Relaxed structures from a DFT study of these cases:
- a Si dangling bond (backed by two Si and one Ge, a centre of the Pb family) with B in place of the Si near the interface of SiO2 on Si0.5Ge0.5(001) strained to Si
- a Si dangling bond (backed by two Si and one Ge, a centre of the Pb family) near the interface of SiO2 on Si0.5Ge0.5(001) strained to Si

They can include metastable forms and reference structures, such as a clean host or a free molecule. Learned potentials proposed many of the starting structures, and made any amorphous part.

A periodic cell (BGe44H5O69Si88, charge -2), relaxed in r2SCAN:
207
Lattice="10.8886 0 0 0 10.8886 0 0.5626 0.159 30.5215" pbc="T T T"
O 2.864 8.153 0.112
O 8.382 2.663 0.248
Si 4.396 4.149 0.644
Si 1.687 7.088 0.593
Si 3.93 9.313 0.632
Si 1.322 1.249 0.724
Si 7.282 1.548 0.778
Si 7.506 7.356 0.779
Si 9.133 9.111 0.753
Si 9.441 3.782 0.853
Si 2.793 5.392 1.868
Si 8.311 5.489 2.004
Ge 0.137 8.238 1.966
Ge 5.619 8.232 1.951
Si 2.807 10.866 2.006
Ge 5.721 2.804 2.06
Si 8.276 10.817 2.122
Ge 0.104 2.635 2.185
Ge 4.205 6.756 3.315
Ge 4.22 1.379 3.369
Si 1.542 4.077 3.403
Ge 9.717 6.788 3.436
Si 1.499 9.542 3.442
Si 7.033 4.154 3.486
Si 6.887 9.546 3.492
Ge 9.617 1.26 3.571
Si 2.895 2.763 4.796
Ge 5.568 5.423 4.843
Si 2.885 8.169 4.752
Si 8.313 8.191 4.797
Si 8.327 2.765 4.869
Ge 0.183 5.387 4.86
Ge 0.154 10.799 4.936
Ge 5.546 10.888 4.881
Ge 1.566 1.371 6.235
Si 4.209 4.069 6.25
Ge 1.588 6.801 6.229
Ge 6.998 6.811 6.235
Si 4.173 9.492 6.227
Ge 6.982 1.384 6.265
Si 9.681 4.053 6.272
Si 9.622 9.47 6.281
Si 8.315 5.389 7.626
Ge 5.602 8.204 7.645
Si 2.857 10.83 7.627
Ge 0.18 2.734 7.681
Ge 5.599 2.761 7.673
Si 2.888 5.404 7.654
Ge 0.164 8.16 7.651
Si 8.307 10.847 7.654
Ge 4.201 1.324 9.028
Ge 9.664 6.748 9.043
Ge 9.658 1.325 9.083
Si 1.576 4.065 9.076
Si 7.011 4.078 9.073
Ge 4.228 6.791 9.075
Si 1.539 9.511 9.056
Si 6.983 9.528 9.073
Si 8.334 8.157 10.423
Si 2.922 2.723 10.462
Si 8.329 2.736 10.487
Ge 5.636 5.404 10.493
Ge 11.062 5.372 10.47
Si 2.884 8.198 10.468
Ge 11.064 10.823 10.493
Ge 5.58 10.862 10.464
Si 9.653 9.457 11.844
Ge 1.597 1.342 11.88
Ge 6.947 1.379 11.891
Si 4.258 4.038 11.878
Si 9.69 4.049 11.893
Ge 1.577 6.761 11.863
Ge 7.029 6.809 11.901
Si 4.199 9.548 11.883
Si 8.256 10.775 13.18
Ge 11.103 2.721 13.282
Si 2.954 5.392 13.251
Si 8.372 5.397 13.301
Ge 11.037 8.117 13.26
Ge 5.609 8.227 13.254
Ge 5.587 2.757 13.407
Si 2.898 10.872 13.354
Ge 9.643 1.219 14.509
Si 1.564 9.41 14.638
Si 1.633 4.075 14.662
Ge 4.268 6.834 14.675
Si 6.943 9.551 14.705
Si 7.053 4.125 14.76
Ge 9.68 6.766 14.769
Ge 4.21 1.343 14.884
Si 10.984 10.694 15.873
Si 8.386 2.606 15.975
Ge 0.314 5.415 16.109
Ge 5.872 5.71 16.135
Si 8.286 8.214 16.09
Si 3.006 8.291 16.133
Si 3.061 2.984 16.226
Ge 5.536 10.742 16.286
O 1.109 0.872 16.598
B 4.307 9.335 17.145
Si 10.107 3.613 17.221
Si 7.298 1.091 17.427
Si 4.283 4.591 17.359
Si 1.935 6.629 17.419
Si 9.47 9.726 17.366
Si 0.83 2.01 17.711
O 2.325 2.657 17.72
Ge 6.936 7.222 17.808
O 3.12 5.61 17.937
O 8.439 10.892 17.933
O 5.057 3.943 18.647
H 9.682 3.985 18.584
O 6.868 1.986 18.742
Si 5.221 8.671 18.717
O 10.053 8.946 18.701
O 1.175 7.179 18.764
O 0.36 1.223 19.052
Si 6.374 3.382 19.384
Si 10.688 7.65 19.446
O 7.585 4.469 19.452
O 9.648 6.395 19.467
Si 8.055 6.032 19.644
O 5.846 9.922 19.631
O 4.599 7.657 19.894
Si 10.943 1.245 20.625
O 5.897 3.085 20.894
O 9.35 1.195 20.98
O 11.061 8.129 20.958
Si 5.619 10.423 21.145
O 0.686 2.607 21.196
O 4.627 0.801 21.305
O 7.84 6.327 21.258
O 0.708 10.784 21.261
O 3.285 3.015 21.493
Si 4.535 7.701 21.507
Si 4.731 2.357 21.727
O 7.038 10.894 21.75
O 1.599 4.982 21.906
Si 10.932 9.442 21.884
O 3.032 7.296 21.966
O 4.956 9.197 21.99
Si 8.581 0.259 22.066
Si 1.809 3.365 22.059
O 9.348 9.722 22.121
O 5.513 6.657 22.268
Si 6.996 6.13 22.622
Si 2.343 6.103 22.803
O 6.963 4.58 23.122
O 5.199 2.545 23.275
O 0.761 9.183 23.307
O 8.69 0.968 23.512
O 1.579 2.841 23.57
O 3.494 5.289 23.607
O 1.352 6.707 23.923
O 7.59 6.989 23.876
Si 6.198 3.525 24.091
H 2.025 3.271 24.307
Si 0.623 8.049 24.444
O 9.969 7.697 24.671
O 7.215 2.595 24.938
Si 8.087 1.232 24.976
Si 3.925 5.146 25.146
O 5.339 4.38 25.169
Si 8.529 7.224 25.174
O 7.183 10.837 25.43
O 2.748 4.24 25.81
O 4.053 6.602 25.82
O 1.26 8.567 25.822
O 9.341 1.465 25.974
O 8.686 5.832 26.008
O 7.959 8.396 26.151
O 5.437 8.861 26.223
H 2.757 10.56 26.263
Si 6.885 9.584 26.424
O 0.773 2.702 26.66
Si 4.543 7.688 26.918
Si 2.096 9.423 26.913
Si 10.161 2.25 27.122
Si 2.05 3.584 27.116
O 9.357 3.626 27.456
Si 8.97 5.208 27.48
O 3.232 8.418 27.532
O 3.148 2.641 27.829
O 5.308 4.179 27.916
O 6.933 10.194 27.928
O 5.41 6.861 28.019
O 1.09 9.983 28.047
O 1.638 4.79 28.096
O 5.399 1.466 28.245
O 10.203 6.041 28.158
O 10.333 1.193 28.343
O 7.613 5.38 28.334
Si 4.596 2.842 28.522
Si 6.027 5.475 28.606
Si 6.17 0.248 29.009
Si 0.583 5.548 29.059
Si 11.015 10.79 29.073
O 9.917 9.765 29.688
O 1.4 6.742 29.779
O 5.105 10.221 29.816
H 7.76 7.279 29.87
O 7.252 0.94 29.976
O 4.457 3.141 30.104
O 10.89 4.484 30.109
O 5.752 5.403 30.203
H 2.477 2.311 30.26
O 0.955 0.382 30.361

A periodic cell (BGe44H5O69Si88, charge -1, net moment 1 μB), relaxed in r2SCAN:
207
Lattice="10.8886 0 0 0 10.8886 0 0.5626 0.159 30.5215" pbc="T T T"
O 2.864 8.15 0.126
O 8.38 2.661 0.255
Si 4.399 4.148 0.63
Si 1.688 7.079 0.583
Si 3.936 9.312 0.623
Si 1.318 1.24 0.706
Si 9.143 9.106 0.747
Si 7.282 1.539 0.77
Si 9.445 3.783 0.838
Si 7.508 7.347 0.765
Si 2.803 5.393 1.869
Ge 5.624 8.226 1.945
Si 8.317 5.492 2.004
Ge 0.144 8.228 1.966
Si 2.81 10.869 2.001
Ge 5.721 2.798 2.052
Si 8.284 10.819 2.123
Ge 0.112 2.638 2.173
Ge 4.214 6.757 3.312
Ge 4.222 1.377 3.363
Si 1.544 4.079 3.402
Ge 9.723 6.785 3.436
Si 1.5 9.543 3.439
Si 7.028 4.152 3.481
Si 6.889 9.546 3.491
Ge 9.633 1.262 3.561
Si 2.899 2.757 4.798
Ge 5.567 5.428 4.843
Si 2.89 8.168 4.755
Si 8.317 8.185 4.805
Si 8.334 2.757 4.865
Ge 0.185 5.391 4.863
Ge 0.158 10.805 4.937
Ge 5.544 10.891 4.88
Ge 1.566 1.373 6.239
Si 4.209 4.073 6.25
Ge 1.586 6.808 6.23
Ge 6.991 6.814 6.237
Si 4.176 9.497 6.234
Ge 6.979 1.385 6.261
Si 9.681 4.056 6.271
Si 9.628 9.476 6.284
Si 8.32 5.398 7.636
Si 2.862 10.842 7.639
Ge 0.179 2.734 7.685
Ge 5.602 2.764 7.675
Si 2.89 5.413 7.659
Ge 0.166 8.162 7.659
Ge 5.6 8.202 7.658
Si 8.309 10.855 7.66
Ge 4.204 1.339 9.034
Ge 9.657 1.334 9.086
Si 1.572 4.071 9.076
Si 7.007 4.085 9.079
Ge 4.229 6.792 9.085
Ge 9.671 6.754 9.052
Si 1.537 9.518 9.064
Si 6.979 9.536 9.081
Si 8.335 8.159 10.43
Si 2.915 2.73 10.467
Si 8.328 2.741 10.492
Ge 5.631 5.402 10.503
Ge 11.06 5.375 10.477
Si 2.882 8.2 10.474
Ge 11.056 10.833 10.499
Ge 5.578 10.877 10.474
Ge 1.591 1.347 11.883
Ge 6.946 1.386 11.902
Si 4.254 4.041 11.897
Si 9.689 4.053 11.903
Ge 1.573 6.767 11.87
Ge 7.03 6.808 11.901
Si 9.651 9.463 11.855
Si 4.2 9.556 11.889
Ge 5.612 8.231 13.246
Si 8.255 10.781 13.193
Ge 11.097 2.722 13.291
Si 2.953 5.403 13.27
Si 8.37 5.401 13.309
Ge 11.028 8.114 13.268
Ge 5.585 2.756 13.419
Si 2.892 10.877 13.355
Ge 9.634 1.231 14.521
Si 1.552 9.416 14.637
Si 1.626 4.078 14.67
Ge 4.266 6.854 14.671
Si 6.936 9.552 14.706
Si 7.047 4.133 14.766
Ge 9.675 6.768 14.78
Ge 4.207 1.34 14.886
Si 10.978 10.703 15.876
Si 8.378 2.618 15.988
Ge 0.302 5.411 16.118
Ge 5.859 5.719 16.133
Si 8.282 8.217 16.094
Si 2.995 8.293 16.127
Si 3.059 2.984 16.229
Ge 5.527 10.738 16.29
O 1.118 0.873 16.589
Si 10.106 3.606 17.236
B 4.275 9.353 17.176
Si 7.286 1.095 17.431
Si 4.276 4.594 17.359
Si 1.923 6.632 17.417
Si 9.466 9.733 17.37
Si 0.834 2.001 17.714
O 2.325 2.656 17.72
Ge 6.934 7.22 17.81
O 3.109 5.612 17.926
O 8.432 10.898 17.924
O 5.054 3.95 18.642
H 9.69 3.979 18.601
O 6.853 1.987 18.742
Si 5.219 8.667 18.723
O 10.049 8.951 18.699
O 1.17 7.189 18.757
O 0.359 1.204 19.044
Si 6.368 3.387 19.386
O 7.583 4.47 19.435
Si 10.684 7.656 19.448
O 9.644 6.4 19.456
Si 8.054 6.03 19.639
O 5.849 9.919 19.628
O 4.602 7.651 19.896
Si 10.946 1.24 20.622
O 5.893 3.098 20.894
O 9.353 1.191 20.976
O 11.058 8.131 20.957
Si 5.623 10.424 21.145
O 0.691 2.61 21.172
O 7.832 6.327 21.246
O 4.635 0.805 21.298
O 0.714 10.783 21.262
O 3.286 3.015 21.497
Si 4.535 7.701 21.511
Si 4.733 2.359 21.73
O 7.044 10.89 21.745
O 1.598 4.983 21.899
Si 10.937 9.444 21.888
O 3.031 7.296 21.965
O 4.955 9.199 21.986
Si 8.585 0.259 22.066
Si 1.805 3.365 22.05
O 9.354 9.723 22.127
O 5.513 6.658 22.272
Si 6.996 6.129 22.618
Si 2.344 6.1 22.799
O 6.968 4.579 23.119
O 5.206 2.543 23.275
O 0.769 9.179 23.308
O 8.69 0.973 23.509
O 1.558 2.838 23.558
O 3.497 5.284 23.601
O 1.357 6.702 23.925
O 7.599 6.989 23.867
Si 6.204 3.525 24.09
H 2.01 3.26 24.296
Si 0.631 8.045 24.444
O 9.976 7.695 24.675
O 7.219 2.598 24.942
Si 8.087 1.232 24.973
Si 3.927 5.142 25.138
O 5.344 4.382 25.167
Si 8.534 7.221 25.167
O 7.182 10.836 25.425
O 2.752 4.23 25.802
O 4.049 6.595 25.822
O 1.267 8.565 25.824
O 9.339 1.455 25.979
O 8.687 5.827 26.003
O 7.96 8.391 26.146
O 5.437 8.856 26.217
H 2.756 10.565 26.277
Si 6.886 9.578 26.412
O 0.776 2.692 26.659
Si 4.544 7.684 26.912
Si 2.101 9.419 26.915
Si 10.162 2.244 27.117
Si 2.054 3.575 27.105
O 9.363 3.622 27.458
Si 8.973 5.203 27.47
O 3.237 8.416 27.537
O 3.15 2.633 27.825
O 5.312 4.175 27.917
O 6.935 10.185 27.922
O 5.412 6.859 28.018
O 1.646 4.78 28.091
O 1.093 9.97 28.058
O 10.205 6.038 28.154
O 10.338 1.191 28.348
O 5.406 1.466 28.253
O 7.62 5.377 28.335
Si 4.596 2.84 28.516
Si 6.033 5.473 28.595
Si 6.176 0.24 28.998
Si 0.588 5.542 29.042
Si 11.012 10.781 29.068
O 9.909 9.758 29.687
O 1.404 6.732 29.776
O 5.109 10.216 29.812
H 7.773 7.275 29.855
O 7.259 0.918 29.979
O 4.447 3.142 30.102
O 10.897 4.48 30.103
H 2.468 2.289 30.228
O 5.761 5.401 30.199
O 0.94 0.36 30.376

A periodic cell (BGe44H5O69Si88), relaxed in r2SCAN:
207
Lattice="10.8886 0 0 0 10.8886 0 0.5626 0.159 30.5215" pbc="T T T"
O 2.857 8.152 0.132
O 8.373 2.664 0.26
Si 4.392 4.15 0.632
Si 1.68 7.081 0.584
Si 3.928 9.315 0.624
Si 1.309 1.245 0.707
Si 9.135 9.109 0.749
Si 7.275 1.542 0.772
Si 9.439 3.785 0.837
Si 7.501 7.35 0.767
Si 2.795 5.396 1.872
Ge 5.617 8.229 1.946
Si 8.31 5.495 2.004
Ge 0.136 8.232 1.968
Si 2.801 10.872 2.002
Ge 5.714 2.801 2.054
Si 8.277 10.822 2.126
Ge 0.105 2.642 2.176
Ge 4.207 6.761 3.312
Ge 4.216 1.38 3.362
Si 1.537 4.081 3.404
Ge 9.716 6.787 3.436
Si 1.493 9.546 3.439
Si 7.022 4.155 3.482
Si 6.881 9.548 3.492
Ge 9.626 1.265 3.562
Si 2.893 2.76 4.797
Ge 5.56 5.431 4.841
Si 2.884 8.171 4.755
Si 8.312 8.188 4.804
Si 8.328 2.76 4.865
Ge 0.177 5.394 4.862
Ge 0.151 10.807 4.936
Ge 5.535 10.893 4.879
Ge 1.56 1.375 6.237
Si 4.204 4.076 6.247
Ge 1.579 6.81 6.228
Ge 6.985 6.816 6.234
Si 4.169 9.501 6.236
Ge 6.972 1.385 6.258
Si 9.675 4.06 6.271
Si 9.622 9.479 6.282
Si 8.313 5.402 7.635
Si 2.854 10.847 7.643
Ge 0.174 2.735 7.682
Ge 5.597 2.765 7.669
Si 2.882 5.414 7.656
Ge 0.162 8.165 7.656
Ge 5.596 8.203 7.655
Si 8.302 10.858 7.657
Ge 4.2 1.349 9.034
Ge 9.666 6.757 9.048
Ge 9.651 1.337 9.082
Si 1.566 4.072 9.073
Si 7 4.085 9.074
Ge 4.223 6.792 9.079
Si 1.529 9.519 9.064
Si 6.975 9.537 9.077
Si 8.332 8.162 10.428
Si 2.909 2.737 10.47
Si 8.325 2.747 10.487
Ge 5.62 5.398 10.497
Ge 11.053 5.376 10.472
Si 2.876 8.198 10.469
Ge 11.044 10.833 10.498
Ge 5.576 10.882 10.466
Ge 1.58 1.35 11.874
Ge 6.942 1.39 11.893
Si 4.25 4.047 11.907
Si 9.685 4.056 11.9
Ge 1.566 6.766 11.865
Ge 7.03 6.796 11.887
Si 9.643 9.462 11.86
Si 4.195 9.559 11.873
Ge 5.611 8.232 13.223
Si 8.255 10.799 13.194
Ge 11.093 2.723 13.288
Si 2.933 5.405 13.28
Si 8.366 5.4 13.31
Ge 11.021 8.106 13.268
Si 2.888 10.876 13.338
Ge 5.585 2.752 13.418
Ge 9.643 1.233 14.529
Si 1.548 9.423 14.619
Si 1.618 4.068 14.677
Ge 4.3 6.839 14.654
Si 6.944 9.529 14.681
Si 7.051 4.118 14.763
Ge 9.674 6.759 14.783
Ge 4.19 1.337 14.869
Si 10.983 10.698 15.883
Si 8.386 2.617 15.998
Ge 11.177 5.394 16.13
Ge 5.851 5.689 16.134
Si 8.29 8.223 16.095
Si 2.97 8.258 16.106
Si 3.056 2.974 16.236
Ge 5.549 10.746 16.268
O 1.135 0.85 16.608
B 4.36 9.272 17.104
Si 10.108 3.592 17.263
Si 7.297 1.102 17.444
Si 4.264 4.583 17.372
Si 1.902 6.611 17.432
Si 9.469 9.737 17.379
Si 0.839 1.982 17.732
O 2.33 2.64 17.728
Ge 6.924 7.207 17.773
O 3.102 5.609 17.933
O 8.431 10.898 17.934
H 9.693 3.964 18.629
O 6.841 1.99 18.741
O 5.038 3.944 18.653
O 10.049 8.959 18.704
O 1.154 7.189 18.762
Si 5.223 8.658 18.759
O 0.363 1.185 19.055
Si 6.356 3.389 19.396
O 7.563 4.486 19.414
O 9.608 6.417 19.43
Si 10.667 7.659 19.459
O 5.79 9.947 19.621
Si 8.03 6.038 19.652
O 4.604 7.643 19.907
Si 10.95 1.229 20.638
O 5.897 3.098 20.903
O 9.356 1.185 20.98
O 11.037 8.122 20.965
O 0.701 2.6 21.173
O 7.815 6.332 21.249
Si 5.607 10.434 21.16
O 4.628 0.816 21.316
O 0.714 10.767 21.267
O 3.289 3.029 21.495
Si 4.523 7.696 21.533
Si 4.73 2.372 21.748
O 7.046 10.876 21.718
O 1.588 4.98 21.908
Si 10.929 9.435 21.906
O 3.019 7.289 21.964
O 4.943 9.2 21.984
Si 8.58 0.258 22.074
Si 1.806 3.364 22.06
O 9.349 9.723 22.142
O 5.509 6.66 22.281
Si 6.991 6.132 22.638
Si 2.335 6.095 22.813
O 6.966 4.582 23.125
O 5.205 2.553 23.288
O 0.769 9.168 23.317
O 8.662 0.982 23.508
O 1.568 2.825 23.562
O 3.495 5.286 23.606
O 1.351 6.699 23.937
O 7.599 6.998 23.871
Si 6.203 3.534 24.109
H 2.008 3.246 24.308
Si 0.627 8.041 24.462
O 9.972 7.693 24.685
Si 8.078 1.234 24.984
O 7.214 2.604 24.958
Si 3.919 5.147 25.15
O 5.343 4.398 25.175
Si 8.529 7.225 25.181
O 7.172 10.838 25.429
O 2.748 4.225 25.804
O 4.033 6.601 25.829
O 1.265 8.564 25.836
O 9.338 1.453 25.976
O 8.672 5.828 26.009
O 7.954 8.396 26.153
O 5.43 8.856 26.218
H 2.75 10.568 26.28
Si 6.877 9.581 26.419
O 0.769 2.694 26.66
Si 4.537 7.688 26.92
Si 2.098 9.424 26.925
Si 10.156 2.244 27.12
Si 2.046 3.576 27.109
O 9.353 3.621 27.459
Si 8.963 5.201 27.477
O 3.235 8.423 27.549
O 3.14 2.635 27.833
O 5.301 4.178 27.922
O 6.926 10.188 27.927
O 5.409 6.862 28.021
O 1.639 4.786 28.089
O 1.088 9.975 28.066
O 10.195 6.038 28.158
O 5.4 1.47 28.256
O 7.612 5.375 28.344
O 10.329 1.193 28.351
Si 4.588 2.842 28.52
Si 6.025 5.475 28.6
Si 6.167 0.244 29.001
Si 0.581 5.544 29.043
Si 11.004 10.785 29.072
O 9.902 9.76 29.692
O 1.395 6.734 29.78
O 5.099 10.22 29.816
H 7.766 7.275 29.858
O 7.25 0.919 29.986
O 4.44 3.142 30.108
O 10.893 4.481 30.105
H 2.459 2.295 30.231
O 5.75 5.405 30.204
O 0.927 0.365 30.384

A periodic cell (BGe44H5O69Si88), relaxed in HSE06:
207
Lattice="10.8886 0 0 0 10.8886 0 0.5626 0.159 30.5215" pbc="T T T"
O 2.872 8.146 0.149
O 8.377 2.666 0.279
Si 4.404 4.16 0.632
Si 1.696 7.076 0.595
Si 3.938 9.309 0.639
Si 1.323 1.226 0.711
Si 7.282 1.54 0.779
Si 7.519 7.346 0.786
Si 9.15 9.111 0.758
Si 9.445 3.783 0.853
Si 2.814 5.4 1.883
Si 8.319 5.49 2.022
Ge 0.147 8.226 1.975
Ge 5.632 8.224 1.956
Si 2.802 10.855 2.015
Ge 5.717 2.798 2.057
Si 8.284 10.82 2.13
Ge 0.122 2.634 2.176
Ge 4.219 6.761 3.324
Ge 4.218 1.375 3.364
Si 1.552 4.078 3.404
Ge 9.726 6.785 3.445
Si 7.026 4.15 3.488
Si 1.501 9.536 3.453
Si 6.892 9.546 3.497
Ge 9.636 1.263 3.565
Si 2.9 2.757 4.8
Ge 5.568 5.427 4.848
Si 2.894 8.167 4.764
Si 8.32 8.187 4.807
Si 8.335 2.758 4.866
Ge 0.19 5.388 4.864
Ge 0.157 10.803 4.941
Ge 5.541 10.891 4.88
Ge 1.567 1.372 6.239
Si 4.208 4.072 6.25
Ge 1.589 6.803 6.232
Ge 6.993 6.814 6.237
Si 4.176 9.5 6.239
Ge 6.98 1.382 6.258
Si 9.681 4.057 6.27
Si 9.626 9.476 6.285
Si 8.322 5.398 7.632
Si 2.861 10.844 7.643
Ge 0.179 2.733 7.681
Ge 5.604 2.764 7.667
Si 2.89 5.409 7.659
Ge 0.168 8.161 7.653
Ge 5.602 8.202 7.655
Si 8.308 10.854 7.657
Ge 4.206 1.347 9.032
Ge 9.672 6.756 9.045
Ge 9.655 1.335 9.08
Si 1.572 4.069 9.071
Si 7.008 4.082 9.069
Ge 4.228 6.791 9.079
Si 1.535 9.516 9.059
Si 6.982 9.535 9.076
Si 8.338 8.16 10.422
Si 2.914 2.736 10.465
Si 8.327 2.745 10.483
Ge 5.628 5.395 10.491
Ge 11.059 5.375 10.468
Si 2.878 8.198 10.464
Ge 11.049 10.829 10.491
Ge 5.583 10.881 10.462
Ge 1.586 1.346 11.866
Ge 6.946 1.39 11.892
Si 4.254 4.045 11.899
Si 9.687 4.056 11.89
Ge 1.571 6.767 11.862
Ge 7.035 6.795 11.88
Si 9.646 9.46 11.853
Si 4.196 9.56 11.864
Ge 5.611 8.232 13.207
Si 8.261 10.793 13.186
Ge 11.095 2.722 13.272
Si 2.94 5.402 13.27
Si 8.369 5.398 13.298
Ge 11.024 8.108 13.263
Si 2.892 10.873 13.329
Ge 5.585 2.75 13.412
Ge 9.651 1.231 14.517
Ge 4.301 6.84 14.643
Si 1.554 9.427 14.615
Si 1.621 4.065 14.658
Si 7.053 4.12 14.749
Si 6.942 9.526 14.668
Ge 9.671 6.759 14.771
Ge 4.189 1.333 14.864
Si 10.985 10.698 15.875
Si 8.386 2.616 15.974
Ge 11.18 5.391 16.103
Ge 5.854 5.691 16.119
Si 8.28 8.217 16.078
Si 2.969 8.251 16.094
Si 3.046 2.973 16.221
Ge 5.556 10.743 16.254
O 1.128 0.831 16.631
B 4.368 9.26 17.097
Si 10.107 3.592 17.231
Si 7.301 1.104 17.423
Si 4.26 4.581 17.35
Si 1.9 6.604 17.413
Si 9.46 9.731 17.352
Si 0.834 1.989 17.724
O 2.322 2.646 17.708
Ge 6.924 7.203 17.765
O 3.102 5.608 17.91
O 8.433 10.899 17.904
O 5.043 3.94 18.623
H 9.682 3.98 18.589
O 6.844 1.997 18.714
O 1.142 7.181 18.734
O 10.041 8.945 18.666
Si 5.23 8.652 18.761
O 0.352 1.232 19.065
Si 6.354 3.389 19.374
O 7.56 4.485 19.401
O 9.604 6.419 19.431
Si 10.663 7.659 19.435
Si 8.029 6.032 19.647
O 5.784 9.947 19.616
O 4.623 7.642 19.915
Si 10.942 1.252 20.645
O 5.882 3.099 20.876
O 11.044 8.143 20.93
O 9.352 1.201 20.994
O 0.691 2.613 21.198
O 7.807 6.32 21.241
Si 5.605 10.439 21.152
O 4.628 0.82 21.3
O 0.709 10.783 21.25
O 3.281 3.025 21.495
Si 4.535 7.704 21.539
Si 4.726 2.374 21.731
O 7.046 10.875 21.706
O 1.595 4.983 21.926
Si 10.928 9.447 21.877
O 3.034 7.284 21.961
O 4.936 9.213 21.98
Si 8.577 0.255 22.068
Si 1.807 3.368 22.073
O 9.348 9.724 22.109
O 5.53 6.692 22.303
Si 7.005 6.137 22.641
Si 2.341 6.104 22.819
O 6.955 4.59 23.128
O 5.21 2.553 23.264
O 0.763 9.179 23.286
O 8.659 0.95 23.515
O 1.582 2.827 23.574
O 3.496 5.301 23.619
O 1.355 6.724 23.928
O 7.644 6.99 23.865
Si 6.198 3.529 24.097
H 2.005 3.261 24.319
Si 0.639 8.07 24.448
O 9.991 7.727 24.705
O 7.213 2.597 24.934
Si 8.078 1.231 24.983
O 5.329 4.369 25.172
Si 3.92 5.143 25.157
Si 8.553 7.237 25.184
O 7.173 10.845 25.45
O 2.739 4.237 25.81
O 4.058 6.59 25.838
O 1.301 8.614 25.799
O 9.338 1.47 25.968
O 8.707 5.846 26.016
O 7.953 8.403 26.145
O 5.436 8.852 26.231
H 2.788 10.593 26.322
Si 6.878 9.583 26.428
O 0.778 2.689 26.668
Si 4.544 7.682 26.927
Si 2.116 9.438 26.924
Si 10.162 2.246 27.115
Si 2.05 3.576 27.115
O 9.369 3.627 27.455
Si 8.982 5.208 27.479
O 3.235 8.414 27.54
O 3.157 2.645 27.829
O 5.328 4.173 27.928
O 6.918 10.188 27.937
O 5.41 6.856 28.03
O 1.637 4.771 28.105
O 1.087 9.966 28.058
O 10.21 6.035 28.173
O 10.329 1.181 28.334
O 5.4 1.472 28.283
O 7.625 5.387 28.333
Si 4.597 2.85 28.527
Si 6.041 5.474 28.602
Si 6.171 0.244 29.017
Si 0.59 5.537 29.059
Si 11.009 10.781 29.064
O 9.917 9.76 29.702
O 1.416 6.716 29.796
O 5.112 10.224 29.841
H 7.792 7.259 29.88
O 7.258 0.919 29.994
O 4.432 3.17 30.106
O 10.893 4.49 30.125
O 5.775 5.402 30.206
H 2.513 2.266 30.253
O 0.94 0.373 30.364
